Relaxed structures: In0.375Ga0.625As/GaAs on In0.375Ga0.625As(001)

Each layer is strained to the substrate's lattice, and an alloy is one quasirandom cell.

Bulk GaAs, strained in its (001) plane (GaAs), relaxed in r2SCAN+rVV10:
{"group": "I-4m2", "cell": {"a": 4.111, "c": 5.502}, "sites": [["As", "2d", 0, 0.5, 0.75], ["Ga", "2a", 0, 0, 0]]}

A superlattice of the two layers (48 As, 39 Ga and 9 In atoms), relaxed in r2SCAN:
96
Lattice="8.2222 0 0 0 8.2222 0 0 0 33.9601" pbc="T T T"
Ga 4.111 4.15 0.688
Ga 0 4.157 0.688
Ga 4.111 8.173 0.707
In 0 8.19 0.756
As 2.059 4.202 2.066
As 6.164 4.202 2.066
As 2.176 8.122 2.197
As 6.046 8.122 2.197
In 2.1 2.092 3.612
In 6.122 2.092 3.612
Ga 2.095 6.119 3.606
Ga 6.127 6.119 3.606
As 0 6.157 4.937
As 0 2.046 5.116
As 4.111 6.054 5.065
As 4.111 2.163 5.245
In 0 4.148 6.619
Ga 4.111 4.151 6.635
In 0 8.168 6.624
In 4.111 8.179 6.629
As 2.158 4.131 8.114
As 6.064 4.131 8.114
As 2.056 8.216 8.23
As 6.166 8.216 8.23
Ga 2.092 2.098 9.544
Ga 6.13 2.098 9.544
Ga 2.092 6.137 9.536
Ga 6.13 6.137 9.536
As 0 6.063 10.829
As 0 2.176 10.878
As 4.111 2.061 11
As 4.111 6.165 10.95
Ga 0 4.154 12.338
In 0 8.202 12.315
Ga 4.111 4.147 12.362
Ga 4.111 8.188 12.363
As 2.051 4.203 13.731
As 6.171 4.203 13.731
As 2.14 8.134 13.807
As 6.083 8.134 13.807
Ga 2.07 6.149 15.24
Ga 6.152 6.149 15.24
In 2.072 2.077 15.254
In 6.15 2.077 15.254
As 0 6.163 16.631
As 4.111 6.145 16.662
As 0 2.056 16.815
As 4.111 2.07 16.85
Ga 0 4.151 18.098
Ga 4.111 4.154 18.135
Ga 0 8.178 18.092
Ga 4.111 8.178 18.102
As 2.047 4.137 19.492
As 6.175 4.137 19.492
As 2.053 8.193 19.478
As 6.169 8.193 19.478
Ga 2.053 2.052 20.837
Ga 6.169 2.052 20.837
Ga 2.052 6.167 20.885
Ga 6.17 6.167 20.885
As 0 2.053 22.224
As 4.111 2.053 22.22
As 0 6.167 22.256
As 4.111 6.166 22.25
Ga 0 0.004 23.614
Ga 4.111 0.004 23.613
Ga 0 4.105 23.614
Ga 4.111 4.105 23.612
As 2.054 0.002 24.986
As 6.168 0.002 24.986
As 2.055 4.107 24.989
As 6.167 4.107 24.989
Ga 2.054 2.052 26.361
Ga 6.168 2.052 26.361
Ga 2.054 6.168 26.362
Ga 6.168 6.168 26.362
As 4.111 2.047 27.727
As 0 2.053 27.738
As 0 6.166 27.748
As 4.111 6.172 27.738
Ga 0 0.005 29.123
Ga 4.111 0.005 29.122
Ga 0 4.102 29.119
Ga 4.111 4.102 29.089
As 2.055 0.012 30.504
As 6.167 0.012 30.504
As 2.074 4.097 30.475
As 6.149 4.097 30.475
Ga 2.068 6.153 31.837
Ga 6.154 6.153 31.837
Ga 2.07 2.068 31.895
Ga 6.152 2.068 31.895
As 0 2.138 33.249
As 0 6.094 33.166
As 4.111 6.166 33.226
As 4.111 2.048 33.315
